Relaxed crystal structures

LuTe (P-6m2), relaxed in r2SCAN:
{"group": "P-6m2", "cell": {"a": 4.019, "c": 3.979}, "sites": [["Lu", "1a", 0, 0, 0], ["Te", "1d", "1/3", "2/3", 0.5]]}

LuAu2Al (Fm-3m), relaxed in r2SCAN:
{"group": "Fm-3m", "cell": {"a": 6.695}, "sites": [["Lu", "4a", 0, 0, 0], ["Al", "4b", 0.5, 0.5, 0.5], ["Au", "8c", 0.25, 0.25, 0.25]]}

LuZrIr2 (Fm-3m), relaxed in r2SCAN:
{"group": "Fm-3m", "cell": {"a": 6.637}, "sites": [["Lu", "4a", 0, 0, 0], ["Zr", "4b", 0.5, 0.5, 0.5], ["Ir", "8c", 0.25, 0.25, 0.25]]}

LuHfRh2 (Fm-3m), relaxed in r2SCAN:
{"group": "Fm-3m", "cell": {"a": 6.586}, "sites": [["Lu", "4a", 0, 0, 0], ["Hf", "4b", 0.5, 0.5, 0.5], ["Rh", "8c", 0.25, 0.25, 0.25]]}

LuScRu2 (Fm-3m), relaxed in r2SCAN:
{"group": "Fm-3m", "cell": {"a": 6.514}, "sites": [["Lu", "4a", 0, 0, 0], ["Sc", "4b", 0.5, 0.5, 0.5], ["Ru", "8c", 0.25, 0.25, 0.25]]}

LuRh2Sn (Fm-3m), relaxed in r2SCAN:
{"group": "Fm-3m", "cell": {"a": 6.541}, "sites": [["Lu", "4a", 0, 0, 0], ["Sn", "4b", 0.5, 0.5, 0.5], ["Rh", "8c", 0.25, 0.25, 0.25]]}

LuPt2Zn (Fm-3m), relaxed in r2SCAN:
{"group": "Fm-3m", "cell": {"a": 6.494}, "sites": [["Lu", "4a", 0, 0, 0], ["Zn", "4b", 0.5, 0.5, 0.5], ["Pt", "8c", 0.25, 0.25, 0.25]]}

Lu2IrPd (Fm-3m), relaxed in r2SCAN:
{"group": "Fm-3m", "cell": {"a": 6.751}, "sites": [["Ir", "4a", 0, 0, 0], ["Pd", "4b", 0.5, 0.5, 0.5], ["Lu", "8c", 0.25, 0.25, 0.25]]}

Lu2OsPt (Fm-3m), relaxed in r2SCAN:
{"group": "Fm-3m", "cell": {"a": 6.721}, "sites": [["Os", "4a", 0, 0, 0], ["Pt", "4b", 0.5, 0.5, 0.5], ["Lu", "8c", 0.25, 0.25, 0.25]]}
